Relaxed structures: amorphous Ti58Hf31Nb11 oxide

A learned potential made each cell by melting and quenching, and DFT then relaxed it at 0 K.

A cell of the glass, with its volume free (Hf10Nb4O68Ti19), relaxed in r2SCAN+rVV10:
101
Lattice="10.6133 0 0 0 10.6133 0 0 0 10.6133" pbc="T T T"
Ti 5.503 0.319 0.111
O 4.822 9.209 0.057
Nb 8.409 2.146 0.358
O 4.781 1.999 0.531
O 9.763 6.523 0.605
O 7.211 0.595 0.697
O 2.34 3.327 0.736
O 9.87 0.718 0.753
O 9.304 3.843 0.759
O 5.945 4.462 0.941
O 2.646 0.209 1.069
Hf 0.653 7.752 1.139
O 6.868 7.948 1.135
O 9.514 8.861 1.416
O 1.334 5.543 1.566
O 7.45 2.613 2.01
O 5.279 0.109 2.204
O 7.9 5.906 2.295
Ti 8.224 7.731 2.312
Hf 9.854 5.072 2.388
Nb 10.119 10.459 2.549
O 3.705 8.008 2.736
O 1.129 9.214 2.727
Hf 3.475 9.964 2.676
Ti 6.765 1.016 2.813
Hf 2.48 3.796 2.763
Hf 6.484 4.467 2.875
O 4.207 4.913 2.851
O 8.186 10.336 2.91
O 10.271 1.565 3.038
O 10.194 7.043 3.014
O 2.948 1.894 3.093
O 0.547 3.895 3.378
O 8.653 4.156 3.825
O 5.885 2.718 3.884
O 7.658 8.194 4.049
Hf 3.961 6.526 4.063
O 6.029 5.987 4.279
O 1.943 6.526 4.288
Ti 0.711 7.787 4.421
O 6.31 0.192 4.555
O 8.208 1.586 4.583
O 3.574 10.395 4.587
Hf 9.921 2.792 4.666
O 9.953 9.94 4.716
O 2.758 3.781 4.791
Ti 7.975 10.065 4.926
Hf 2.995 1.733 5.123
O 0.985 1.417 5.169
O 4.78 8.031 5.295
Ti 6.475 2.027 5.475
Ti 6.625 7.31 5.492
O 1.667 8.978 5.55
O 10.256 7.279 5.735
O 0.298 4.518 6.066
O 3.664 5.653 6.181
O 7.979 6.062 6.205
Ti 3.541 9.18 6.195
Ti 0.703 10.485 6.155
O 4.795 1.781 6.265
O 7.322 8.959 6.337
Ti 2.14 4.37 6.445
O 7.045 3.391 6.593
O 9.74 2.251 6.665
O 2.575 0.265 6.811
Ti 9.803 5.884 6.761
O 7.523 0.842 6.871
O 2.537 2.742 7.016
O 5.853 6.6 7.139
O 4.9 9.918 7.206
Ti 7.009 5.124 7.575
Ti 8.427 2.388 7.734
O 3.062 8.09 7.701
Ti 6.593 10.123 7.778
O 10.568 10.264 7.765
Ti 3.903 1.297 7.916
O 8.774 4.36 7.971
Nb 4.132 5.937 8.06
O 5.382 4.439 8.249
O 2.298 5.356 8.189
O 10.047 6.551 8.379
O 5.787 0.857 8.914
O 3.727 2.612 9.131
O 7.173 9.046 9.142
O 9.036 1.367 9.19
O 3.334 0.145 9.294
O 7.317 6.122 9.357
O 4.686 7.265 9.37
Ti 0.034 0.168 9.564
O 1.163 1.486 9.608
O 0.466 4.4 9.637
Hf 3.09 8.736 9.6
O 7.241 3.043 9.724
Hf 9.23 5.318 9.751
O 3.91 4.985 10.039
Ti 6.384 7.711 10.047
Ti 5.293 3.595 10.161
Nb 1.998 5.063 10.343
O 0.991 9.261 10.262
O 2.133 7.08 10.419
Ti 2.752 1.627 10.574

A cell of the glass, with its volume free (Hf10Nb4O68Ti19), relaxed in r2SCAN+rVV10:
101
Lattice="10.6546 0 0 0 10.6546 0 0 0 10.6546" pbc="T T T"
O 7.083 0.246 0.203
O 1.595 5.737 0.22
O 6.276 3.175 0.517
O 4.069 4.486 0.715
O 4.629 1.365 0.759
O 9.169 1.716 0.926
Hf 10.323 6.123 0.871
O 8.194 8.19 0.976
Ti 3.015 0.309 1.052
O 3.351 9.217 1.076
O 1.106 0.302 1.294
Nb 6.991 6.641 1.495
O 5.32 7.762 1.483
Ti 4.71 3.029 1.623
Ti 2.253 4.893 1.825
O 8.655 5.679 1.998
O 0.002 7.767 1.969
O 0.398 4.845 2.393
O 2.939 3.315 2.569
O 2.864 6.293 2.636
Nb 8.729 1.506 2.672
O 3.008 0.785 2.848
O 5.989 5.646 2.767
Ti 9.312 8.554 2.75
O 9.68 10.338 2.903
O 7.174 0.517 3.142
O 5.34 2.941 3.316
O 7.448 7.895 3.27
Hf 1.014 0.422 3.379
O 10.391 2.013 3.418
O 8.053 3.279 3.363
Hf 4.483 7.204 3.39
Ti 9.417 4.523 3.602
O 5.082 8.95 4.034
O 1.242 9.269 4.18
Hf 3.451 2.444 4.419
Hf 6.281 4.312 4.49
O 9.595 7.957 4.519
O 8.118 5.517 4.556
Hf 6.206 10.389 4.699
O 4.908 5.822 4.868
Ti 7.948 7.426 4.926
O 4.73 1 5.137
O 1.854 1.322 5.098
O 10.297 4.059 5.115
O 3.186 7.582 5.11
O 2.338 4.035 5.237
O 0.794 6.455 5.478
Ti 1.563 8.225 5.544
O 4.717 3.388 5.731
O 7.437 9.105 5.781
O 7.286 1.208 5.931
Nb 1.016 4.801 6.197
O 10.245 0.576 6.325
O 6.995 3.751 6.324
O 6.708 6.774 6.345
Ti 4.277 6.531 6.503
O 2.136 9.659 6.736
Ti 1.264 0.864 6.82
Hf 5.566 1.942 6.878
O 5.533 10.351 7.126
O 2.704 6.106 7.21
Hf 8.54 0.81 7.419
O 9.2 4.974 7.388
O 4.564 8.133 7.419
O 3.388 1.235 7.496
Ti 7.291 5.134 7.47
O 10.529 8.05 7.505
O 1.268 2.749 7.609
Hf 6.622 8.454 7.593
Ti 3.819 9.961 7.711
O 5.231 5.49 7.847
O 0.738 5.296 8.269
O 8.118 9.73 8.311
Ti 9.663 6.545 8.415
O 7.933 6.999 8.412
O 6.91 1.549 8.481
O 0.883 0.121 8.683
O 9.512 2.062 8.716
Ti 2.821 2.582 8.787
O 4.804 2.696 8.944
O 6.941 4.19 8.937
Ti 10.229 3.793 8.964
Ti 0.487 8.92 8.977
O 3.128 4.398 9.062
Ti 2.329 6.2 9.163
O 2.096 8.078 9.19
O 4.043 9.995 9.465
Nb 5.16 4.718 9.615
O 6.229 8.59 9.698
O 9.414 5.172 9.929
O 4.076 6.626 9.868
O 10.321 7.487 9.935
O 2.368 1.59 10.215
Ti 6.137 1.671 10.165
O 9.773 9.993 10.23
O 0.485 3.229 10.345
Ti 7.969 9.488 10.255
Hf 0.159 1.179 10.35
Ti 4.511 8.351 10.496
O 6.424 5.85 10.627

A cell of the glass, with its volume free (Hf10Nb4O68Ti19), relaxed in r2SCAN+rVV10:
101
Lattice="10.5999 0 0 0 10.5999 0 0 0 10.5999" pbc="T T T"
O 4.46 0.338 0.033
O 4.616 3.767 0.138
O 4.453 6.463 0.054
O 1.967 7.89 0.318
O 6.37 1.831 0.586
O 0.923 10.353 0.677
Ti 6.334 3.824 0.816
Ti 10.144 5.033 1.209
O 2.609 1.816 1.255
O 0.788 3.681 1.332
O 8.51 6.337 1.42
O 8.518 3.653 1.474
O 0.757 6.341 1.456
O 3.788 8.672 1.519
O 9.126 9.883 1.533
Hf 7.153 10.563 1.469
Nb 5.187 7.383 1.585
O 6.471 8.705 1.601
Ti 4.565 1.57 1.671
O 6.192 5.412 1.798
O 10.505 1.624 2.072
Ti 2.103 7.497 2.121
O 5.409 0.294 2.498
O 5.542 3.076 2.549
O 3.635 6.511 2.746
Hf 0.076 10.313 2.813
Ti 9.048 2.739 2.908
O 7.952 1.32 3.025
Hf 1.756 2.504 2.976
O 1.365 8.85 2.979
O 9.725 5.212 3.249
Hf 7.669 5.814 3.2
O 3.657 1.799 3.515
O 6.065 7.111 3.513
O 2.172 4.228 3.895
O 7.579 3.895 3.983
O 1.416 0.881 4.2
O 10.507 2.983 4.227
O 1.454 6.563 4.214
Ti 5.895 3.311 4.354
Ti 0.496 4.933 4.393
O 7.377 9.317 4.37
O 9.72 0.07 4.527
Nb 3.258 6.039 4.645
O 4.751 4.76 4.78
O 6.022 1.527 4.948
Ti 4.2 0.928 5.04
Ti 6.06 8.281 4.972
Hf 7.838 0.491 5.091
O 4.858 9.771 5.084
O 7.921 6.406 5.206
O 4.116 7.456 5.448
Ti 0.287 1.467 5.647
O 3.87 2.561 5.988
O 10.57 5.07 6.134
O 9.776 8.04 6.097
O 9.068 1.839 6.298
O 6.189 3.667 6.43
O 2.747 5.288 6.388
O 2.026 8.624 6.539
O 3.292 0.31 6.68
O 1.336 2.566 6.681
Ti 4.363 4.162 6.747
Nb 9.062 6.324 6.675
O 6.077 8.117 6.825
O 0.191 0.165 7.039
Hf 4.046 9.001 7.016
O 7.671 10.446 6.979
Nb 0.413 8.846 7.287
O 8.496 4.571 7.516
Ti 2.921 1.808 7.791
Hf 1.207 4.59 7.868
Ti 8.904 0.885 7.959
O 0.307 6.723 8.002
Ti 7.026 3.848 8.103
O 3.065 3.72 8.225
O 5.209 5.031 8.247
O 8.203 7.035 8.17
O 5.486 10.097 8.239
O 4.707 1.996 8.411
O 7.44 2.06 8.544
Hf 7.16 8.874 8.462
O 9.171 9.531 8.502
O 3.508 8.654 8.861
O 0.595 3.235 9.144
O 0.89 8.99 9.183
O 2.205 0.941 9.254
Ti 5.763 0.924 9.378
O 2.102 5.652 9.438
Ti 3.937 5.083 9.643
O 9.805 0.979 9.732
O 7.192 4.674 9.942
Ti 0.666 6.981 9.916
O 9.933 5.444 10.038
O 6.731 7.558 10.025
O 7.296 10.286 10.048
Ti 8.124 6.463 10.195
Hf 2.792 9.695 10.328
Ti 9.931 9.731 10.324
O 9.589 7.872 10.357
Hf 0.853 1.935 10.595

A cell of the glass, with its volume free (Hf11Nb2O67Ti20), relaxed in r2SCAN+rVV10:
100
Lattice="10.4899 0 0 0 10.4899 0 0 0 10.4899" pbc="T T T"
O 3.692 10.331 0.007
O 4.914 5.498 0.144
O 0.296 1.707 0.218
O 6.479 10.324 0.359
O 3.238 2.311 0.588
Hf 4.891 1.077 0.933
Ti 1.66 2.839 1.019
O 8.05 3.551 1.014
Hf 6.071 4.224 1.215
Ti 4.151 7.004 1.169
Ti 9.157 2.138 1.259
O 9.144 9.339 1.386
Ti 9.218 5.247 1.497
O 5.919 7.714 1.517
Ti 7.237 9.067 1.455
O 10.392 3.759 1.794
O 9.958 6.908 1.752
O 7.44 5.579 2.09
O 2.526 6.366 2.193
O 3.73 8.521 2.44
O 5.399 2.652 2.463
O 8.225 1.399 2.58
O 3.517 0.712 2.669
O 0.664 1.635 2.702
O 2.407 3.643 2.742
O 4.918 5.599 2.718
O 1.058 9.286 2.662
O 6.041 10.444 2.672
O 7.862 8.073 3.11
Ti 9.687 8.529 3.083
Ti 6.403 6.79 3.185
Ti 2.149 7.945 3.246
Ti 3.556 2.271 3.58
Ti 6.733 1.571 3.664
Ti 3.192 5.287 3.728
Hf 0.468 3.359 3.834
O 9.422 4.732 3.798
Hf 4.557 9.793 3.925
O 0.4 7.32 4.107
Hf 0.94 0.235 4.201
O 9.639 9.923 4.177
O 5.636 8.078 4.254
O 7.312 3.13 4.518
O 4.132 3.94 4.618
O 4.896 1.404 4.704
O 3.071 6.821 4.712
O 2.635 9.337 4.7
O 1.502 4.826 4.847
O 2.199 1.907 4.858
O 6.871 6.093 4.922
O 9.888 2.135 5.043
Ti 8.148 4.813 5.09
O 7.241 0.629 5.229
Ti 0.527 6.252 5.631
Ti 8.308 2.038 5.97
O 9.255 6.047 6.047
O 4.93 9.471 5.958
Hf 6.612 7.908 6.205
O 8.71 8.585 6.219
O 0.805 10.425 6.347
Hf 4.49 2.996 6.355
Ti 3.276 8.185 6.351
O 1.251 7.671 6.571
O 8.282 3.88 6.74
O 6.322 2.278 6.914
Ti 5.738 0.421 6.99
O 4.759 7.225 6.968
O 3.964 1.06 7.12
Ti 2.002 1.106 7.235
Ti 10.107 8.799 7.199
O 5.154 4.491 7.347
O 2.802 3.125 7.442
O 0.432 5.181 7.537
O 8.494 1.257 7.627
O 0.567 2.343 7.573
O 7.123 6.603 7.682
O 6.755 9.367 7.65
O 2.988 9.131 7.791
Hf 8.824 5.407 8.204
Nb 1.872 4.454 8.43
O 3.12 5.728 8.439
O 9.735 7.388 8.363
Hf 5.326 5.928 8.576
O 1.536 0.47 8.848
O 6.102 0.822 8.775
O 9.558 9.879 8.82
Nb 10.126 1.419 8.909
Hf 7.216 2.697 8.888
O 9.224 3.3 9.028
O 6.988 4.698 9.245
Ti 7.516 10.068 9.233
Ti 2.671 9.209 9.628
O 8.369 1.27 10.134
O 3.848 7.733 10.071
O 7.718 8.397 10.126
O 1.507 4.156 10.235
O 9.282 5.799 10.212
O 1.167 8.489 10.293
O 5.824 2.651 10.431
Hf 9.776 7.895 10.374

A cell of the glass, with its volume free (Hf10Nb4O68Ti19), relaxed in r2SCAN+rVV10:
101
Lattice="10.5127 0 0 0 10.5127 0 0 0 10.5127" pbc="T T T"
Nb 2.139 4.058 0.024
O 8.445 4.821 0.08
Ti 5.022 2.931 0.211
O 4.353 4.61 0.255
O 6.883 2.522 0.513
O 6.574 7.206 0.75
O 1.563 0.702 0.93
O 1.974 8.188 0.898
O 3.788 10.104 1.102
O 4.153 6.973 1.246
O 1.434 5.419 1.259
O 6.841 10.209 1.309
O 9.394 1.694 1.42
Ti 8.341 3.669 1.376
O 2.401 3.136 1.823
O 8.848 6.869 1.794
Hf 0.364 7.254 1.774
O 9.874 9.193 1.841
O 4.865 1.865 1.901
Ti 2.962 1.191 2.085
Ti 6.56 1.185 2.258
O 9.953 3.871 2.437
Hf 3.463 8.489 2.395
O 7.344 4.874 2.506
Hf 7.052 6.95 2.769
O 7.742 2.515 3.032
Hf 1.5 4.415 3.14
O 0.766 0.976 3.153
O 5.462 8.349 3.221
Ti 9.799 2.19 3.34
O 1.417 8.591 3.252
Nb 10.383 9.862 3.415
O 3.293 10.293 3.492
O 0.755 6.211 3.625
O 6.244 0.401 3.949
O 8.952 0.41 4.091
O 3.243 2.034 4.076
O 3.288 7.33 4.094
O 3.335 4.753 4.15
O 6.091 5.845 4.331
O 7.691 8.174 4.302
O 0.683 3.107 4.385
Hf 7.491 4.145 4.458
Ti 6.084 9.326 4.719
O 5.772 3.097 4.788
O 9.012 5.383 4.993
Ti 4.433 6.247 5.014
O 10.206 8.612 5.01
Hf 1.419 7.45 5.097
O 8.938 2.657 5.163
Ti 3.18 0.324 5.257
Nb 4.04 3.246 5.281
O 1.449 0.761 5.695
Ti 8.246 1.04 5.935
O 4.633 9.722 5.922
Ti 8.587 8.373 6.056
O 2.276 9.126 6.151
O 7.449 9.785 6.187
Hf 0.466 2.577 6.334
O 2.13 3.882 6.328
O 2.938 6.757 6.355
O 5.328 7.377 6.382
O 4.591 4.867 6.48
O 3.905 1.765 6.555
O 7.295 4.542 6.686
Ti 9.105 5.29 6.813
O 0.602 6.279 6.76
O 7.785 6.974 6.782
O 9.768 0.803 6.854
O 7.176 1.837 7.098
Ti 6.203 5.886 7.318
O 9.975 3.851 7.414
Hf 0.909 10.136 7.448
Hf 3.831 8.384 7.534
O 9.975 8.622 7.491
Nb 2.435 5.305 7.588
O 1.541 1.728 7.975
Ti 3.339 1.83 8.403
O 3.921 6.378 8.547
O 1.896 8.348 8.547
O 3.272 10.417 8.457
O 9.193 6.178 8.562
Ti 0.208 7.198 8.584
O 2.968 3.791 8.702
Ti 7.089 1.753 8.918
O 5.325 2.587 8.935
O 6.448 0.135 9.146
O 6.494 5.968 9.082
O 1.411 5.612 9.154
O 8.891 1.709 9.357
O 4.911 8.411 9.439
O 0.475 10.339 9.449
O 7.938 8.435 9.58
O 0.661 3.058 10.241
Ti 4.925 6.536 10.229
Hf 2.305 9.734 10.234
O 3.342 2.076 10.345
Ti 8.353 6.709 10.304
O 10.234 7.364 10.341
Ti 6.511 9.192 10.251
Ti 10.323 1.383 10.39

A cell of the glass, with its volume free (Hf10Nb4O68Ti19), relaxed in r2SCAN+rVV10:
101
Lattice="10.5971 0 0 0 10.5971 0 0 0 10.5971" pbc="T T T"
Hf 7.148 3.061 0.053
O 8.735 7.156 0.225
O 6.192 9.322 0.193
O 0.992 8.46 0.28
O 6.075 1.445 0.475
O 3.397 8.271 0.596
O 8.855 1.995 0.666
O 4.305 5.533 0.67
O 3.996 0.305 1.032
Nb 10.027 3.547 1.178
Ti 2.817 4.428 1.276
Ti 9.334 0.154 1.365
Ti 8.045 5.902 1.392
Hf 2.241 9.971 1.412
Ti 5.848 10.495 1.475
O 1.269 3.289 1.658
O 3.979 3.077 1.886
O 7.148 4.01 1.913
O 0.523 0.538 1.977
O 9.705 5.18 1.969
O 6.251 6.767 1.972
Hf 4.186 7.089 1.999
O 7.65 0.086 2.317
O 9.798 9.1 2.378
O 2.809 5.706 2.684
O 9.822 2.604 2.907
O 2.684 0.966 3.127
O 8.337 6.825 3.076
O 2.868 8.768 3.054
O 5.596 9.264 3.14
O 5.581 1.392 3.194
Ti 0.928 2.019 3.187
Ti 3.954 2.217 3.523
O 0.632 6.847 3.557
Ti 7.002 3.306 3.708
Ti 6.62 7.467 3.727
Nb 9.796 7.964 3.766
O 2.081 3.418 3.998
O 4.7 7.2 3.966
Hf 6.898 0.041 4.319
O 8.214 4.475 4.341
O 5.318 3.732 4.383
Ti 1.819 5.58 4.372
O 7.806 8.754 4.5
Nb 3.99 9.004 4.622
O 7.536 1.906 4.818
O 0.62 1.505 5.029
O 10.363 9.27 5.182
O 0.47 4.732 5.294
O 6.665 6.471 5.34
O 5.084 10.446 5.339
O 3.579 2.217 5.551
O 3.318 4.985 5.611
O 2.571 9.949 5.713
O 1.751 6.886 5.833
O 9.28 6.949 5.757
Ti 7.892 5.353 5.87
Ti 0.899 0.033 6.14
Hf 1.688 3.054 6.074
O 4.253 8.036 6.188
O 7.825 10.483 6.214
Nb 4.862 3.721 6.345
O 6.859 3.887 6.469
Hf 8.949 8.874 6.71
Hf 0.212 6.086 6.935
Hf 3.874 0.609 7.086
Hf 7.533 1.758 7.051
O 5.434 2.005 7.068
O 9.466 2.341 7.143
Hf 3.434 6.529 7.085
O 1.829 1.224 7.237
O 0.56 4.112 7.585
O 5.028 5.24 7.55
O 10.363 10.072 7.589
O 3.014 3.624 7.667
O 8.871 5.28 7.74
O 4.864 9.701 8.002
O 7.491 8.162 8.148
O 9.939 7.55 8.223
O 1.763 6.082 8.296
Ti 9.464 3.535 8.497
O 7.23 0.415 8.608
O 1.945 8.602 8.554
O 7.724 2.936 8.745
Ti 6.346 9.548 8.924
O 3.948 1.229 9.018
Ti 1.789 4.216 9.102
Ti 8.416 6.807 9.101
O 4.004 6.873 9.059
Ti 0.576 9.673 9.445
Ti 5.119 5.411 9.531
O 0.222 3.305 9.829
O 6.762 5.967 9.776
O 5.336 3.563 9.882
Ti 2.24 7.415 9.879
O 1.619 0.243 10.198
O 2.87 3.285 10.266
O 9.49 10.063 10.372
Ti 4.214 1.963 10.525
O 8.716 4.509 10.462
O 1.757 5.493 10.595
